Relaxed structures: P63/mmc WSe2(0001) on R-3m Ba3P2O8(0001)

3 cells of WSe2(0001) on 1 of Ba3P2O8(0001), with [01-10] along [1-210]; the film is strained by −2.4% and −2.4% in the plane and +1.6% along its normal. The learned potential PET-MAD placed the film on the substrate, for up to three pairs of terminations. DFT then relaxed up to 6 Å on each side of the interface, with the rest of the substrate held and the rest of the film rigid, and the same atoms of each slab alone.

The interface (9 Ba, 24 O, 6 P, 24 Se and 12 W atoms), relaxed in r2SCAN+rVV10:
75
Lattice="5.575 0 0 -2.7875 4.8281 0 0 0 60.48" pbc="T T F"
Ba -2.787 4.827 7.508
O 2.78 0.162 7.934
O 1.535 2.341 7.941
O 4.044 2.331 7.942
P 2.786 1.609 8.477
O 2.785 1.602 10.02
Ba 0.001 3.222 9.978
O -2.787 4.827 10.032
P 0 0 11.572
O 0 1.455 12.094
O -1.528 4.101 12.094
O 1.528 4.101 12.094
Ba 2.787 1.609 12.634
Ba 0 3.219 14.36
O 1.26 0.727 14.9
O 4.315 0.727 14.9
O 2.788 3.373 14.9
P 0 0 15.43
O 0 0 16.964
Ba 2.787 1.609 16.981
O 0 3.219 16.997
P 0 3.219 18.531
O -1.26 2.491 19.061
O 1.26 2.491 19.061
O 0 4.673 19.061
Ba 0 0 19.602
Ba 2.787 1.609 21.327
O -0.001 1.759 21.864
O -1.264 3.948 21.864
O 1.263 3.948 21.866
P -0.001 3.218 22.381
O -0.002 3.217 23.922
Ba 0 0.001 23.99
O 2.785 1.606 23.969
P 2.786 1.608 25.512
O 4.051 0.898 26.05
O 2.769 3.06 26.048
O 1.538 0.869 26.051
Ba -0.002 3.218 26.436
Se 0.912 1.595 29.535
Se 3.69 3.211 29.534
Se 0.912 4.826 29.535
W 2.767 1.602 31.229
W -0.02 3.211 31.231
W 2.768 4.82 31.23
Se 0.909 1.601 32.926
Se 3.696 3.211 32.926
Se 0.909 4.82 32.925
Se 2.764 1.599 36.183
Se -0.023 3.209 36.183
Se 2.764 4.818 36.183
W 0.905 1.6 37.879
W 3.692 3.209 37.879
W 0.905 4.819 37.879
Se 2.764 1.6 39.574
Se -0.023 3.21 39.574
Se 2.764 4.819 39.574
Se 0.905 1.598 42.827
Se 3.692 3.208 42.827
Se 0.905 4.817 42.827
W 2.764 1.598 44.522
W -0.024 3.207 44.522
W 2.764 4.816 44.522
Se 0.906 1.598 46.217
Se 3.694 3.207 46.217
Se 0.906 4.817 46.217
Se 2.768 1.586 49.543
Se -0.019 3.195 49.543
Se 2.768 4.805 49.543
W 0.909 1.588 51.234
W 3.697 3.197 51.234
W 0.909 4.806 51.234
Se 2.771 1.588 52.93
Se -0.017 3.197 52.93
Se 2.771 4.806 52.93

The strained slab of P63/mmc WSe2(0001) alone (24 Se and 12 W atoms), relaxed in r2SCAN+rVV10:
36
Lattice="5.575 0 0 -2.7875 4.8281 0 0 0 38.4" pbc="T T F"
Se 0.899 1.595 7.486
Se 3.687 3.205 7.486
Se 0.899 4.814 7.486
W 2.758 1.595 9.18
W -0.03 3.205 9.18
W 2.758 4.814 9.18
Se 0.9 1.595 10.876
Se 3.687 3.205 10.876
Se 0.899 4.814 10.876
Se 2.753 1.595 14.181
Se -0.034 3.204 14.181
Se 2.753 4.814 14.181
W 0.894 1.596 15.877
W 3.682 3.205 15.877
W 0.894 4.814 15.877
Se 2.753 1.596 17.572
Se -0.034 3.205 17.572
Se 2.753 4.815 17.572
Se 0.894 1.594 20.825
Se 3.682 3.203 20.825
Se 0.894 4.813 20.825
W 2.753 1.593 22.52
W -0.035 3.203 22.52
W 2.753 4.812 22.52
Se 0.895 1.593 24.215
Se 3.683 3.203 24.215
Se 0.895 4.812 24.215
Se 2.758 1.582 27.541
Se -0.03 3.191 27.541
Se 2.758 4.801 27.541
W 0.898 1.583 29.232
W 3.686 3.193 29.232
W 0.898 4.802 29.232
Se 2.76 1.583 30.928
Se -0.028 3.193 30.928
Se 2.76 4.802 30.928
